Relaxed structures from a DFT study of interstitial H near the interface of Al2O3 on GaN(0001)

They can include metastable forms and reference structures, such as a clean host or a free molecule. Learned potentials proposed many of the starting structures, and made any amorphous part.

A periodic cell (Al52Ga75H5N75O79, charge +1), relaxed in r2SCAN:
286
Lattice="11.4785 0 0 -0.4415 11.47 0 -0.3313 -0.3754 23.6772" pbc="T T T"
N 7.863 5.498 0.039
N 0.795 10.086 0.034
N 8.742 2.458 0.109
N 2.528 4.006 0.077
N 10.954 4.786 0.121
N 6.545 0.171 0.227
N 0.339 1.687 0.19
N 4.752 6.266 0.167
N 1.687 7.063 0.248
N 6.966 8.554 0.15
N 3.909 9.364 0.185
N 10.046 7.832 0.293
N 9.157 10.889 0.283
Ga 5.167 1.484 0.657
Ga 2.162 2.195 0.69
Ga 7.358 3.739 0.667
Ga 4.318 4.469 0.739
Ga 2.547 10.622 0.73
Ga 8.304 0.732 0.845
Ga 10.476 3.01 0.76
Ga 1.225 5.245 0.79
Ga 9.577 6.003 0.799
Ga 6.559 6.75 0.766
Ga 3.485 7.572 0.81
Ga 0.344 8.356 0.827
Ga 5.673 9.828 0.819
Ga 10.969 11.334 0.787
Ga 8.686 9.084 0.881
N 5.198 1.443 2.654
N 2.119 2.201 2.672
N 10.506 2.972 2.718
N 7.403 3.729 2.674
N 4.318 4.492 2.706
N 1.229 5.266 2.737
N 6.537 6.788 2.73
N 2.543 10.615 2.7
N 10.957 11.372 2.735
N 8.294 0.692 2.776
N 9.618 6.013 2.754
N 3.441 7.561 2.751
N 0.357 8.329 2.766
N 8.728 9.09 2.808
N 5.653 9.855 2.76
Ga 3.449 0.925 3.301
Ga 0.352 1.693 3.334
Ga 5.648 3.216 3.319
Ga 2.558 3.988 3.329
Ga 4.77 6.276 3.347
Ga 6.515 0.184 3.357
Ga 8.731 2.484 3.362
Ga 10.947 4.748 3.38
Ga 7.846 5.499 3.354
Ga 1.677 7.045 3.384
Ga 10.062 7.801 3.383
Ga 6.96 8.568 3.397
Ga 3.874 9.354 3.359
Ga 0.798 10.109 3.391
Ga 9.183 10.882 3.391
N 6.525 0.18 5.315
N 3.453 0.91 5.274
N 0.362 1.686 5.311
N 8.749 2.465 5.327
N 5.651 3.223 5.289
N 2.556 3.989 5.301
N 10.951 4.738 5.345
N 7.855 5.514 5.311
N 4.766 6.292 5.306
N 1.668 7.038 5.338
N 10.066 7.8 5.339
N 6.969 8.588 5.344
N 3.869 9.352 5.318
N 0.784 10.101 5.343
N 9.191 10.879 5.346
Ga 2.153 2.183 5.821
Ga 5.201 1.448 5.931
Ga 7.415 3.737 5.944
Ga 4.331 4.505 5.911
Ga 6.538 6.795 5.943
Ga 3.437 7.563 5.943
Ga 5.637 9.867 5.949
Ga -0.084 -0.091 5.983
Ga 8.293 0.676 5.956
Ga 10.512 2.952 5.967
Ga 1.233 5.261 5.977
Ga 9.616 6.017 5.963
Ga 0.345 8.313 5.98
Ga 8.748 9.085 5.965
Ga 2.545 10.614 5.955
H 1.19 2.828 7.614
N 8.282 0.669 7.914
N 5.135 1.467 7.886
N 2.033 2.298 7.88
N 7.42 3.737 7.898
N 4.343 4.532 7.861
N 9.615 6.006 7.918
N 6.55 6.817 7.89
N 3.423 7.579 7.897
N 0.342 8.303 7.937
N 8.758 9.075 7.919
N 5.622 9.887 7.9
N 2.509 10.642 7.912
N 10.546 2.927 7.954
N 1.228 5.251 7.961
N -0.535 11.34 7.951
Ga 8.728 2.45 8.544
Ga 5.644 3.244 8.505
Ga 4.785 6.325 8.49
Ga 6.97 8.618 8.514
Ga 3.858 9.365 8.535
Ga 6.497 0.205 8.55
Ga 3.438 0.889 8.597
Ga 2.644 4.076 8.592
Ga 10.906 4.746 8.598
Ga 7.846 5.529 8.56
Ga 1.675 7.061 8.577
Ga 10.061 7.778 8.589
Ga 0.778 10.059 8.623
Ga 9.159 10.85 8.581
Ga 0.204 1.553 8.759
N 5.628 3.262 10.426
N 4.779 6.33 10.411
N 6.979 8.674 10.444
N 6.471 0.258 10.493
N 3.374 0.943 10.519
N 8.739 2.452 10.48
N 2.607 3.986 10.522
N 7.812 5.537 10.521
N 10.064 7.753 10.541
N 3.842 9.387 10.473
N 9.207 10.886 10.527
N 10.875 4.742 10.566
N 1.694 7.033 10.558
N 0.789 10.018 10.582
N 0.328 1.625 10.68
Ga 1.219 5.227 11.022
Ga 7.391 3.724 11.054
Ga 4.391 4.571 11.09
Ga 6.51 6.877 11.076
Ga 3.486 7.597 11.089
Ga 8.763 9.106 11.101
Ga 5.623 9.93 11.063
Ga 8.266 0.67 11.181
Ga 5.142 1.532 11.164
Ga 2.118 2.227 11.224
Ga 10.455 2.942 11.181
Ga 2.524 10.611 11.213
Ga 9.529 6.025 11.288
Ga 0.331 8.232 11.265
Ga -0.531 11.244 11.338
H 8.289 0.603 12.713
O 1.101 5.036 12.845
O 6.584 7.399 12.834
O 4.777 1.943 12.93
O 7.311 3.366 12.87
O 4.778 4.788 12.924
O 3.882 7.521 12.886
O 9.075 8.964 12.925
O 5.325 10.014 12.874
O 1.829 2.464 13.048
O 10.386 3.013 13.097
O 9.032 6.133 13.139
O -0.253 10.702 13.112
O 2.549 10.848 13.081
O 0.225 7.852 13.164
Al 8.139 7.677 13.673
Al 5.599 3.306 13.751
Al 0.501 3.606 13.813
Al 5.296 8.403 13.812
Al 8.709 2.909 13.906
Al 4.034 6.084 13.919
Al 4.156 10.917 13.944
Al 0.842 6.386 13.953
Al 10.566 9.195 14.093
Al 1.132 11.135 14.323
Al 2.838 2.398 14.532
O 8.656 1.328 14.748
O -0.283 5.23 14.834
O 2.437 6.201 14.76
Al 9.342 5.742 14.925
O 6.966 8.634 14.854
O 5.537 0.489 15.007
O 4.125 3.584 14.994
O 4.248 9.439 14.972
O 5.084 6.876 15.061
O 9.652 7.632 15.103
O 3.052 0.734 15.205
O 0.423 0.783 15.188
O 6.667 2.982 15.218
O 8.977 4.026 15.193
O 0.711 9.615 15.235
O 9.441 10.251 15.225
Al 10.147 0.508 15.377
O 1.364 3.145 15.363
Al 7.029 1.176 15.596
O 7.529 5.953 15.65
Al 7.957 9.651 15.95
Al 6.502 7.33 16.131
Al 7.458 4.232 16.293
Al 4.505 0.849 16.504
Al 2.431 6.505 16.508
Al 0.624 1.988 16.646
Al -0.151 5.088 16.644
O 7.251 11.104 16.565
Al 4.336 3.965 16.725
Al 4.076 9.172 16.664
O 10.322 1.468 16.839
O 2.6 8.226 16.848
O 0.744 6.541 16.87
Al 0.975 9.081 16.894
O 9.732 5.836 16.961
Al 9.617 7.62 17.031
O 7.967 8.278 17.084
O 6.148 1.455 17.208
O 3.805 2.369 17.276
O 5.915 4.53 17.361
O 3.218 5.215 17.41
O 5.33 8.066 17.351
O 10.761 8.914 17.439
O 0.013 3.577 17.512
O 3.981 10.765 17.463
O 8.499 3.832 17.776
Al 9.544 2.465 18.035
Al 7.138 0.378 18.087
O 1.509 1.401 18.124
O 1.554 9.855 18.474
Al 9.056 5.37 18.702
O 8.488 1.194 18.766
Al 3.29 2.322 18.967
O 9.693 7.229 19.006
Al 5.071 7.683 19.065
Al 10.267 9.315 19.122
Al 1.531 -0.02 19.207
Al 5.887 4.642 19.192
O 5.903 10.803 19.258
O -0.632 11.03 19.311
Al 0.308 3.478 19.387
O 2.134 3.682 19.358
Al 2.924 5.326 19.376
O 4.644 6.016 19.416
O 1.667 6.647 19.45
O 3.746 8.818 19.43
O 8.678 10.131 19.359
Al 4.09 10.658 19.365
O 10.558 2.208 19.5
O 10.703 4.968 19.453
O 3.391 0.607 19.603
Al 9.86 0.509 19.683
O 4.805 3.274 19.664
O 7.528 5.215 19.704
Al 1.942 8.45 19.651
Al -0.2 6.674 19.823
O 6.499 8.098 19.938
Al 7.109 9.693 19.868
O 0.111 8.509 20.082
O 1.579 -0.28 21.139
O 6.73 2.084 21.341
O 0.532 3.625 21.313
O 3.04 5.144 21.303
O 3.978 10.625 21.328
O 9.324 0.634 21.416
Al 5.238 2.941 21.544
O 5.802 4.772 21.531
O 2.038 8.648 21.473
O 3.405 2.289 21.553
O 8.958 3.859 21.579
Al 7.599 5.133 21.645
O 10.784 6.322 21.563
O 7.237 9.762 21.639
Al 3.164 0.46 21.672
O 8.02 6.921 21.727
O 4.831 7.643 21.743
O 10.023 9.264 21.742
Al 0.474 9.591 21.761
Al 8.345 2.135 21.894
Al 2.233 3.646 21.859
Al 10.604 4.522 21.913
Al 6.631 8.07 21.885
Al 4.477 5.898 21.98
Al 3.665 9.004 22.005
Al 9.626 7.528 22.143
Al 8.762 10.48 22.14
H -0.014 1.292 22.845
H 6.253 -0.237 22.883
H 1.353 6.717 22.904
N 5.265 2.866 23.646
N 3.095 0.511 23.651

A periodic cell (Al52Ga75H5N75O79, net moment 1 μB), relaxed in r2SCAN:
286
Lattice="11.4785 0 0 -0.4415 11.47 0 -0.3313 -0.3754 23.6772" pbc="T T T"
N 7.863 5.501 0.026
N 0.796 10.094 0.025
N 8.742 2.462 0.099
N 2.529 4.009 0.074
N 10.955 4.791 0.117
N 6.966 8.558 0.142
N 6.544 0.177 0.22
N 0.339 1.692 0.177
N 4.753 6.268 0.155
N 1.687 7.068 0.241
N 3.91 9.371 0.18
N 10.046 7.838 0.281
N 9.159 10.894 0.277
Ga 5.164 1.488 0.663
Ga 2.161 2.195 0.689
Ga 7.358 3.742 0.664
Ga 4.319 4.472 0.737
Ga 2.548 10.631 0.735
Ga 8.303 0.737 0.842
Ga 10.477 3.011 0.756
Ga 1.227 5.248 0.79
Ga 9.576 6.01 0.791
Ga 6.559 6.755 0.763
Ga 3.488 7.578 0.802
Ga 0.343 8.365 0.818
Ga 5.674 9.834 0.818
Ga 10.97 11.344 0.789
Ga 8.686 9.089 0.878
N 5.19 1.446 2.653
N 2.116 2.203 2.66
N 10.505 2.976 2.709
N 7.401 3.734 2.664
N 4.318 4.494 2.698
N 1.233 5.271 2.737
N 9.611 6.023 2.741
N 6.535 6.793 2.723
N 3.447 7.57 2.739
N 2.544 10.627 2.7
N 10.957 11.383 2.732
N 8.291 0.698 2.769
N 0.353 8.342 2.753
N 8.726 9.098 2.8
N 5.654 9.861 2.754
Ga 3.438 0.94 3.333
Ga 5.648 3.217 3.323
Ga 2.562 3.974 3.33
Ga 4.768 6.277 3.344
Ga 6.512 0.191 3.36
Ga 0.358 1.704 3.352
Ga 8.73 2.489 3.361
Ga 10.937 4.754 3.361
Ga 7.841 5.503 3.352
Ga 1.68 7.064 3.356
Ga 10.059 7.81 3.379
Ga 6.96 8.574 3.397
Ga 3.875 9.364 3.36
Ga 0.798 10.122 3.392
Ga 9.183 10.891 3.39
N 6.523 0.183 5.312
N 3.43 0.937 5.297
N 0.353 1.702 5.318
N 8.746 2.473 5.322
N 5.652 3.222 5.288
N 2.557 3.983 5.297
N 10.946 4.758 5.326
N 7.851 5.518 5.308
N 4.763 6.29 5.303
N 1.673 7.074 5.313
N 10.063 7.81 5.334
N 6.97 8.59 5.342
N 3.872 9.359 5.316
N 0.784 10.112 5.341
N 9.189 10.885 5.341
Ga 1.249 5.294 5.845
Ga 5.192 1.446 5.944
Ga 7.412 3.738 5.947
Ga 4.33 4.498 5.913
Ga 6.533 6.799 5.942
Ga 3.444 7.571 5.934
Ga 11.392 -0.077 5.989
Ga 8.292 0.682 5.957
Ga 2.115 2.201 5.964
Ga 10.508 2.969 5.969
Ga 9.61 6.028 5.955
Ga 0.339 8.331 5.971
Ga 8.746 9.097 5.968
Ga 5.639 9.872 5.953
Ga 2.548 10.629 5.966
H 0.859 4.187 7.65
N 8.292 0.664 7.913
N 5.177 1.444 7.895
N 2.107 2.204 7.94
N 7.429 3.738 7.903
N 4.355 4.507 7.865
N 1.208 5.128 7.896
N 9.573 6.042 7.916
N 6.53 6.822 7.891
N 3.406 7.543 7.892
N 0.337 8.289 7.933
N 8.762 9.097 7.922
N 5.624 9.873 7.903
N 2.53 10.614 7.919
N -0.073 -0.093 7.951
N 10.528 2.97 7.952
Ga 8.735 2.435 8.547
Ga 5.664 3.216 8.51
Ga 4.773 6.298 8.495
Ga 6.976 8.62 8.518
Ga 3.862 9.354 8.539
Ga 6.51 0.193 8.557
Ga 3.429 0.911 8.585
Ga 2.702 3.92 8.607
Ga 7.807 5.535 8.565
Ga 1.677 7.104 8.6
Ga 10.047 7.8 8.596
Ga 0.787 10.082 8.614
Ga 9.194 10.881 8.582
Ga 0.356 1.663 8.651
Ga 10.73 4.76 8.687
N 5.637 3.246 10.438
N 4.78 6.314 10.417
N 6.485 0.242 10.505
N 3.403 0.912 10.543
N 8.743 2.442 10.487
N 2.619 3.962 10.535
N 7.809 5.531 10.53
N 1.688 7.002 10.548
N 10.062 7.747 10.549
N 6.986 8.664 10.451
N 3.848 9.36 10.479
N 9.217 10.883 10.53
N 0.35 1.627 10.643
N 10.858 4.738 10.606
N 0.8 10.003 10.579
Ga 1.225 5.192 11.017
Ga 7.398 3.713 11.061
Ga 4.4 4.555 11.098
Ga 6.508 6.873 11.079
Ga 3.489 7.576 11.095
Ga 8.767 9.11 11.101
Ga 5.626 9.918 11.066
Ga 8.275 0.657 11.185
Ga 5.149 1.512 11.177
Ga 2.129 2.19 11.227
Ga 10.471 2.9 11.176
Ga 2.536 10.599 11.213
Ga 9.515 6.031 11.316
Ga 0.33 8.228 11.265
Ga -0.512 11.257 11.307
H 8.298 0.602 12.719
O 1.11 5.022 12.846
O 6.572 7.395 12.842
O 7.319 3.364 12.884
O 4.79 4.785 12.932
O 3.869 7.503 12.897
O 9.07 8.959 12.93
O 5.321 10 12.88
O 4.786 1.941 12.95
O 1.836 2.449 13.058
O 10.395 2.994 13.105
O -0.253 10.697 13.101
O 2.55 10.836 13.094
O 9.011 6.134 13.159
O 0.224 7.843 13.168
Al 8.127 7.68 13.677
Al 5.608 3.307 13.756
Al 0.512 3.586 13.807
Al 5.284 8.39 13.815
Al 8.723 2.905 13.904
Al 4.028 6.066 13.931
Al 0.841 6.374 13.948
Al 4.157 10.906 13.947
Al 10.564 9.195 14.083
Al 1.129 11.135 14.307
Al 2.849 2.399 14.536
O 8.653 1.33 14.759
O -0.29 5.231 14.833
O 2.427 6.193 14.772
Al 9.335 5.742 14.933
O 6.96 8.629 14.863
O 5.539 0.474 15.016
O 4.122 3.6 15.001
O 4.241 9.427 14.978
O 5.078 6.867 15.07
O 9.651 7.631 15.112
O 3.052 0.74 15.22
O 0.42 0.784 15.175
O 6.655 2.979 15.234
O 8.975 4.022 15.198
O 0.71 9.624 15.236
O 9.439 10.246 15.224
Al 10.146 0.501 15.371
O 1.365 3.145 15.371
Al 7.026 1.174 15.6
O 7.523 5.947 15.663
Al 7.957 9.646 15.954
Al 6.497 7.324 16.136
Al 7.458 4.225 16.301
Al 4.502 0.844 16.506
Al 2.419 6.495 16.518
Al 0.625 1.972 16.639
Al -0.162 5.066 16.638
O 7.253 11.1 16.569
Al 4.344 3.966 16.731
Al 4.067 9.164 16.668
O 10.327 1.438 16.845
O 0.743 6.498 16.908
O 2.584 8.22 16.852
Al 0.976 9.108 16.895
O 9.728 5.832 16.961
Al 9.62 7.618 17.031
O 7.968 8.275 17.09
O 6.146 1.447 17.214
O 3.81 2.37 17.281
O 5.92 4.528 17.374
O 3.23 5.218 17.418
O 5.326 8.062 17.354
O 10.768 8.911 17.44
O -0.021 3.552 17.508
O 3.978 10.759 17.464
O 8.504 3.825 17.779
Al 9.567 2.467 18.027
Al 7.146 0.379 18.088
O 1.508 1.395 18.117
O 1.557 9.864 18.474
Al 9.059 5.367 18.699
O 8.494 1.201 18.762
Al 3.298 2.326 18.971
O 9.697 7.229 19.003
Al 5.071 7.684 19.069
Al 10.268 9.312 19.123
Al 1.531 -0.016 19.208
Al 5.89 4.644 19.205
O 2.13 3.683 19.343
O 8.677 10.131 19.345
O 5.905 10.804 19.256
O -0.631 11.026 19.312
Al 0.309 3.475 19.388
O 10.709 4.968 19.442
Al 2.927 5.324 19.374
O 4.646 6.018 19.423
O 3.746 8.82 19.423
Al 4.092 10.661 19.362
O 10.566 2.202 19.506
O 1.676 6.648 19.457
O 3.395 0.61 19.598
Al 1.944 8.452 19.649
Al 9.861 0.508 19.678
O 4.803 3.277 19.666
O 7.534 5.218 19.702
Al -0.192 6.672 19.813
O 6.502 8.099 19.933
Al 7.112 9.693 19.863
O 0.116 8.508 20.076
O 1.581 -0.274 21.134
O 6.732 2.091 21.328
O 0.536 3.631 21.308
O 3.043 5.139 21.297
O 3.98 10.629 21.321
O 9.321 0.633 21.408
O 3.401 2.291 21.544
Al 5.239 2.941 21.549
O 5.806 4.775 21.517
O 2.041 8.657 21.468
O 8.963 3.862 21.571
Al 7.603 5.137 21.645
O 10.785 6.323 21.552
O 7.241 9.764 21.632
Al 3.165 0.463 21.673
O 8.022 6.926 21.718
O 4.83 7.648 21.734
O 10.023 9.269 21.726
Al 0.476 9.598 21.759
Al 8.347 2.137 21.888
Al 2.234 3.647 21.864
Al 10.607 4.525 21.914
Al 6.633 8.074 21.884
Al 4.479 5.901 21.971
Al 3.667 9.01 22.005
Al 9.629 7.532 22.133
Al 8.764 10.483 22.138
H -0.014 1.294 22.832
H 6.248 -0.228 22.876
H 1.352 6.718 22.898
N 3.096 0.514 23.642
N 5.264 2.868 23.634

A periodic cell (Al52Ga75H5N75O79, charge -1), relaxed in r2SCAN:
286
Lattice="11.4785 0 0 -0.4415 11.47 0 -0.3313 -0.3754 23.6772" pbc="T T T"
N 7.864 5.503 0.028
N 0.797 10.091 0.024
N 8.741 2.46 0.098
N 2.529 4.01 0.073
N 10.956 4.791 0.112
N 6.969 8.557 0.146
N 6.543 0.174 0.219
N 0.339 1.691 0.175
N 4.754 6.269 0.159
N 1.689 7.069 0.241
N 3.912 9.369 0.182
N 10.049 7.838 0.281
N 9.159 10.89 0.273
Ga 5.166 1.488 0.667
Ga 2.161 2.197 0.695
Ga 7.356 3.744 0.668
Ga 4.317 4.473 0.746
Ga 2.548 10.629 0.738
Ga 8.304 0.733 0.842
Ga 10.477 3.013 0.758
Ga 1.226 5.25 0.793
Ga 9.578 6.01 0.797
Ga 6.56 6.754 0.773
Ga 3.487 7.576 0.814
Ga 0.345 8.363 0.829
Ga 5.675 9.831 0.826
Ga 10.97 11.341 0.79
Ga 8.69 9.087 0.886
N 5.193 1.448 2.649
N 2.117 2.205 2.656
N 10.502 2.977 2.702
N 7.393 3.738 2.659
N 4.312 4.495 2.7
N 1.23 5.273 2.727
N 9.612 6.022 2.74
N 6.534 6.791 2.728
N 3.444 7.566 2.745
N 2.542 10.622 2.696
N 10.957 11.378 2.725
N 8.292 0.69 2.763
N 0.354 8.339 2.759
N 8.728 9.095 2.805
N 5.654 9.858 2.757
Ga 3.44 0.936 3.329
Ga 0.356 1.702 3.347
Ga 5.64 3.221 3.334
Ga 2.552 3.983 3.349
Ga 6.512 0.189 3.365
Ga 8.721 2.487 3.353
Ga 10.943 4.756 3.375
Ga 7.846 5.503 3.365
Ga 4.766 6.274 3.363
Ga 1.677 7.055 3.385
Ga 10.062 7.804 3.397
Ga 6.962 8.572 3.41
Ga 3.873 9.36 3.37
Ga 0.796 10.121 3.405
Ga 9.187 10.89 3.403
N 6.521 0.18 5.309
N 3.438 0.927 5.273
N 0.349 1.7 5.289
N 8.718 2.468 5.292
N 5.636 3.228 5.288
N 2.541 3.989 5.292
N 10.945 4.753 5.313
N 7.856 5.517 5.312
N 4.762 6.287 5.311
N 1.669 7.061 5.319
N 10.066 7.804 5.342
N 6.972 8.588 5.348
N 3.872 9.357 5.316
N 0.783 10.118 5.344
N 9.195 10.886 5.346
Ga 5.189 1.448 5.947
Ga 2.116 2.198 5.944
Ga 10.491 2.964 5.942
Ga 4.301 4.497 5.946
Ga -0.079 -0.058 6.018
Ga 8.291 0.683 5.961
Ga 7.401 3.738 5.953
Ga 1.228 5.273 5.965
Ga 9.625 6.014 5.99
Ga 6.535 6.792 5.958
Ga 3.435 7.568 5.952
Ga 0.348 8.331 5.992
Ga 8.755 9.095 5.983
Ga 5.638 9.87 5.961
Ga 2.549 10.632 5.973
N 8.287 0.656 7.91
N 5.191 1.445 7.89
N 2.154 2.162 7.863
N 10.433 2.936 7.853
N 7.389 3.743 7.899
N 4.279 4.503 7.884
N 1.233 5.32 7.897
N 9.637 5.994 7.936
N 6.546 6.808 7.899
N 3.437 7.578 7.897
N 0.346 8.337 7.941
N 8.776 9.093 7.928
N 5.635 9.877 7.904
N 2.541 10.618 7.919
N -0.06 -0.039 7.969
Ga 8.715 2.449 8.522
Ga 5.611 3.241 8.507
Ga 4.762 6.284 8.488
Ga 6.985 8.615 8.512
Ga 3.868 9.359 8.54
Ga 6.516 0.198 8.555
Ga 3.434 0.924 8.565
Ga 2.481 3.951 8.575
Ga 10.978 4.664 8.613
Ga 7.862 5.522 8.559
Ga 1.678 7.07 8.559
Ga 10.073 7.771 8.586
Ga 0.782 10.114 8.614
Ga 9.217 10.896 8.579
Ga 0.375 1.807 8.663
H 0.744 3.442 9.336
N 5.646 3.254 10.438
N 4.78 6.328 10.412
N 6.984 8.67 10.446
N 6.488 0.25 10.504
N 3.399 0.929 10.531
N 8.752 2.454 10.47
N 7.802 5.541 10.526
N 10.06 7.764 10.543
N 3.85 9.373 10.483
N 9.21 10.883 10.527
N 2.653 3.986 10.558
N 10.832 4.78 10.625
N 1.69 7.014 10.552
N 0.801 10.01 10.582
N 0.334 1.58 10.707
Ga 7.407 3.718 11.046
Ga 1.217 5.187 11.001
Ga 10.494 2.929 11.143
Ga 4.401 4.564 11.083
Ga 6.503 6.877 11.06
Ga 3.477 7.581 11.08
Ga 8.768 9.114 11.084
Ga 5.628 9.926 11.058
Ga 8.286 0.675 11.17
Ga 5.145 1.525 11.163
Ga 2.113 2.218 11.202
Ga 0.338 8.227 11.239
Ga 2.533 10.618 11.197
Ga 9.517 6.036 11.289
Ga -0.518 11.253 11.317
H 8.314 0.628 12.706
O 1.127 5.019 12.849
O 6.554 7.404 12.83
O 7.332 3.37 12.879
O 4.806 4.789 12.934
O 3.859 7.506 12.892
O 9.058 8.967 12.925
O 5.324 10.007 12.878
O 4.811 1.925 12.954
O 1.85 2.448 13.061
O 10.405 3 13.103
O -0.257 10.677 13.114
O 2.55 10.849 13.09
O 8.994 6.151 13.153
O 0.219 7.846 13.163
Al 8.108 7.687 13.65
Al 5.619 3.311 13.739
Al 0.525 3.578 13.784
Al 5.269 8.394 13.799
Al 8.744 2.91 13.886
Al 4.026 6.067 13.92
Al 0.843 6.375 13.928
Al 4.161 10.92 13.933
Al 10.56 9.184 14.068
Al 1.127 11.129 14.295
Al 2.849 2.403 14.534
O 8.659 1.341 14.762
O -0.296 5.255 14.83
O 2.425 6.202 14.774
Al 9.334 5.753 14.91
O 6.959 8.629 14.859
O 5.545 0.467 15.022
O 4.12 3.602 15
O 4.232 9.434 14.969
O 5.071 6.871 15.068
O 9.66 7.636 15.116
O 3.057 0.749 15.229
O 0.424 0.786 15.168
O 6.648 2.984 15.236
O 8.975 4.03 15.19
O 0.727 9.629 15.245
O 9.443 10.245 15.224
Al 10.15 0.5 15.36
O 1.358 3.153 15.374
Al 7.028 1.183 15.594
O 7.523 5.95 15.667
Al 7.959 9.646 15.945
Al 6.494 7.327 16.124
Al 7.465 4.227 16.293
Al 4.504 0.843 16.501
Al 2.416 6.487 16.519
Al 0.626 1.968 16.63
Al -0.171 5.057 16.625
O 7.256 11.099 16.565
Al 4.352 3.965 16.725
Al 4.063 9.161 16.656
O 10.333 1.421 16.847
O 0.752 6.463 16.948
O 2.582 8.213 16.863
Al 0.984 9.12 16.899
O 9.726 5.835 16.973
Al 9.624 7.621 17.018
O 7.972 8.281 17.089
O 6.148 1.447 17.215
O 3.818 2.372 17.285
O 5.926 4.527 17.376
O 3.243 5.217 17.421
O 5.327 8.067 17.35
O 10.78 8.904 17.446
O -0.043 3.543 17.509
O 3.977 10.755 17.462
O 8.507 3.821 17.777
Al 9.58 2.467 18.019
Al 7.152 0.378 18.082
O 1.507 1.395 18.117
O 1.566 9.868 18.482
Al 9.061 5.366 18.696
O 8.499 1.201 18.758
Al 3.301 2.328 18.971
O 9.701 7.238 19.016
Al 5.074 7.685 19.062
Al 10.266 9.298 19.127
Al 1.53 -0.014 19.211
Al 5.895 4.645 19.201
O 2.13 3.683 19.338
O 8.678 10.129 19.348
O 5.908 10.805 19.253
O -0.63 11.019 19.316
Al 0.309 3.474 19.386
Al 2.933 5.323 19.371
O 4.652 6.02 19.425
O 3.752 8.819 19.428
Al 4.092 10.661 19.356
O 10.57 2.197 19.509
O 10.708 4.965 19.453
O 1.685 6.648 19.473
O 3.397 0.611 19.599
Al 9.862 0.505 19.674
O 4.804 3.281 19.671
O 7.537 5.217 19.704
Al 1.951 8.452 19.652
Al -0.186 6.671 19.812
O 6.502 8.098 19.933
Al 7.112 9.692 19.861
O 0.125 8.508 20.08
O 1.582 -0.272 21.136
O 6.732 2.092 21.329
O 0.539 3.629 21.307
O 3.05 5.135 21.298
O 3.982 10.63 21.322
O 9.32 0.632 21.406
O 3.401 2.291 21.544
O 5.809 4.777 21.523
O 2.047 8.66 21.471
Al 5.24 2.945 21.554
O 8.964 3.861 21.572
Al 7.606 5.137 21.649
O 10.791 6.324 21.554
O 7.24 9.763 21.63
Al 3.167 0.463 21.676
O 8.025 6.926 21.719
O 4.834 7.647 21.738
O 10.024 9.267 21.723
Al 0.479 9.596 21.76
Al 8.346 2.137 21.89
Al 2.236 3.647 21.868
Al 10.609 4.525 21.91
Al 6.635 8.073 21.888
Al 4.481 5.901 21.977
Al 3.672 9.011 22.009
Al 9.633 7.53 22.135
Al 8.764 10.481 22.136
H -0.012 1.293 22.831
H 6.246 -0.234 22.876
H 1.354 6.724 22.898
N 3.097 0.514 23.643
N 5.262 2.87 23.634
